Relaxed crystal structures

Bi8Te3 (R-3m), relaxed in vdW-DF3-opt2:
{"group": "R-3m", "cell": {"a": 4.507, "c": 65.828}, "sites": [["Bi", "6c", 0, 0, 0.0923], ["Bi", "6c", 0, 0, 0.1792], ["Bi", "6c", 0, 0, 0.3633], ["Bi", "6c", 0, 0, 0.4508], ["Te", "3a", 0, 0, 0], ["Te", "6c", 0, 0, 0.2776]]}

Ge2Sb2Te5 (P-3m1), relaxed in vdW-DF3-opt2:
{"group": "P-3m1", "cell": {"a": 4.272, "c": 17.093}, "sites": [["Te", "1a", 0, 0, 0], ["Ge", "2d", "1/3", "2/3", 0.1005], ["Te", "2d", "2/3", "1/3", 0.1986], ["Sb", "2c", 0, 0, 0.3173], ["Te", "2d", "1/3", "2/3", 0.4184]]}

GeSb4Te4 (P-3m1), relaxed in vdW-DF3-opt2:
{"group": "P-3m1", "cell": {"a": 4.311, "c": 17.266}, "sites": [["Ge", "1a", 0, 0, 0], ["Te", "2d", "1/3", "2/3", 0.0967], ["Sb", "2d", "2/3", "1/3", 0.2121], ["Te", "2c", 0, 0, 0.3115], ["Sb", "2d", "1/3", "2/3", 0.4548]]}

GeSbAsTe (R3m), relaxed in vdW-DF3-opt2:
{"group": "R3m", "cell": {"a": 4.11, "c": 22.071}, "sites": [["Ge", "3a", 0, 0, 0], ["Te", "3a", 0, 0, 0.7341], ["Sb", "3a", 0, 0, 0.517], ["As", "3a", 0, 0, 0.2474]]}

GeSbAsTe (R3m), relaxed in vdW-DF3-opt2:
{"group": "R3m", "cell": {"a": 4.004, "c": 24.116}, "sites": [["Sb", "3a", 0, 0, 0], ["As", "3a", 0, 0, 0.3942], ["Ge", "3a", 0, 0, 0.809], ["Te", "3a", 0, 0, 0.2057]]}

GeSbAsTe (Pm), relaxed in vdW-DF3-opt2:
{"group": "Pm", "cell": {"a": 4.367, "b": 4.114, "c": 6.099, "beta": 94.83}, "sites": [["Ge", "1a", 0, 0, 0], ["Te", "1b", 0.5486, 0.5, 0.953], ["Sb", "1b", 0.4406, 0.5, 0.4627], ["As", "1a", 0.0284, 0, 0.4288]]}

GeSb2As2Te4 (P3m1), relaxed in vdW-DF3-opt2:
{"group": "P3m1", "cell": {"a": 4.186, "c": 16.787}, "sites": [["Ge", "1a", 0, 0, 0], ["Te", "1b", "1/3", "2/3", 0.1076], ["Sb", "1c", "2/3", "1/3", 0.227], ["Te", "1a", 0, 0, 0.3347], ["Sb", "1b", "1/3", "2/3", 0.4835], ["As", "1c", "2/3", "1/3", 0.5662], ["Te", "1a", 0, 0, 0.6991], ["As", "1b", "1/3", "2/3", 0.7887], ["Te", "1c", "2/3", "1/3", 0.9018]]}

Ge3Sb2As4Te (R3m), relaxed in vdW-DF3-opt2:
{"group": "R3m", "cell": {"a": 3.865, "c": 63.719}, "sites": [["As", "3a", 0, 0, 0], ["Ge", "3a", 0, 0, 0.6843], ["Ge", "3a", 0, 0, 0.7232], ["As", "3a", 0, 0, 0.4076], ["Ge", "3a", 0, 0, 0.784], ["Te", "3a", 0, 0, 0.4757], ["As", "3a", 0, 0, 0.8574], ["Sb", "3a", 0, 0, 0.5478], ["As", "3a", 0, 0, 0.9285], ["Sb", "3a", 0, 0, 0.6189]]}

Ge2SbTe2 (P1), relaxed in vdW-DF3-opt2:
{"group": "P1", "cell": {"a": 7.55, "b": 7.373, "c": 6.116, "alpha": 65.94, "beta": 63.95, "gamma": 79.94}, "sites": [["Sb", "1a", 0, 0, 0], ["Ge", "1a", 0.3936, 0.1854, 0.192], ["Ge", "1a", 0.8098, 0.3879, 0.386], ["Ge", "1a", 0.1873, 0.6084, 0.5845], ["Ge", "1a", 0.608, 0.8094, 0.7738], ["Sb", "1a", 0.9795, 0.0035, 0.4777], ["Te", "1a", 0.3851, 0.2109, 0.6433], ["Te", "1a", 0.7702, 0.4095, 0.8527], ["Te", "1a", 0.18, 0.5947, 0.0535], ["Te", "1a", 0.5682, 0.8006, 0.2571]]}

Ge3Sb2As2Te3 (P1), relaxed in vdW-DF3-opt2:
{"group": "P1", "cell": {"a": 7.537, "b": 7.22, "c": 6.009, "alpha": 66.97, "beta": 63.58, "gamma": 81.02}, "sites": [["Sb", "1a", 0, 0, 0], ["Sb", "1a", 0.3627, 0.1665, 0.2364], ["Ge", "1a", 0.7852, 0.3511, 0.3984], ["Ge", "1a", 0.1892, 0.5552, 0.5913], ["Ge", "1a", 0.6013, 0.8093, 0.7613], ["As", "1a", 0.9485, -0.0011, 0.4768], ["As", "1a", 0.3594, 0.2017, 0.6718], ["Te", "1a", 0.7497, 0.4082, 0.8565], ["Te", "1a", 0.1524, 0.5864, 0.0655], ["Te", "1a", 0.555, 0.7761, 0.2684]]}

GeSbAs2Te (P1), relaxed in vdW-DF3-opt2:
{"group": "P1", "cell": {"a": 7.334, "b": 7.44, "c": 5.957, "alpha": 62.59, "beta": 63.3, "gamma": 77.27}, "sites": [["As", "1a", 0.01, 0, 0.01], ["Sb", "1a", 0.3356, 0.2073, 0.2349], ["Ge", "1a", 0.7991, 0.3949, 0.3772], ["Sb", "1a", 0.1714, 0.6053, 0.6119], ["Ge", "1a", 0.5814, 0.8175, 0.7617], ["As", "1a", 0.953, -0.0277, 0.4728], ["As", "1a", 0.3566, 0.1614, 0.6998], ["Te", "1a", 0.7565, 0.3717, 0.8818], ["As", "1a", 0.1453, 0.5842, 0.0922], ["Te", "1a", 0.5827, 0.7726, 0.253]]}

Ge2SbTe2 (R3m), relaxed in vdW-DF3-opt2:
{"group": "R3m", "cell": {"a": 4.225, "c": 54.586}, "sites": [["Ge", "3a", 0, 0, 0], ["Te", "3a", 0, 0, 0.6933], ["Ge", "3a", 0, 0, 0.3982], ["Te", "3a", 0, 0, 0.0917], ["Ge", "3a", 0, 0, 0.7969], ["Te", "3a", 0, 0, 0.4904], ["Ge", "3a", 0, 0, 0.1958], ["Te", "3a", 0, 0, 0.8891], ["Sb", "3a", 0, 0, 0.6008], ["Sb", "3a", 0, 0, 0.2968]]}

GeSbAsTe (Pm), relaxed in vdW-DF3-opt2:
{"group": "Pm", "cell": {"a": 8.518, "b": 4.147, "c": 6.009, "beta": 92.88}, "sites": [["Sb", "1a", 0, 0, 0], ["Sb", "1b", 0.7914, 0.5, 0.5011], ["Ge", "1a", 0.5303, 0, -0.0331], ["Ge", "1b", 0.2485, 0.5, 0.4661], ["As", "1a", 0.047, 0, 0.4489], ["As", "1b", 0.782, 0.5, 0.9523], ["Te", "1a", 0.534, 0, 0.4342], ["Te", "1b", 0.3017, 0.5, 0.9273]]}
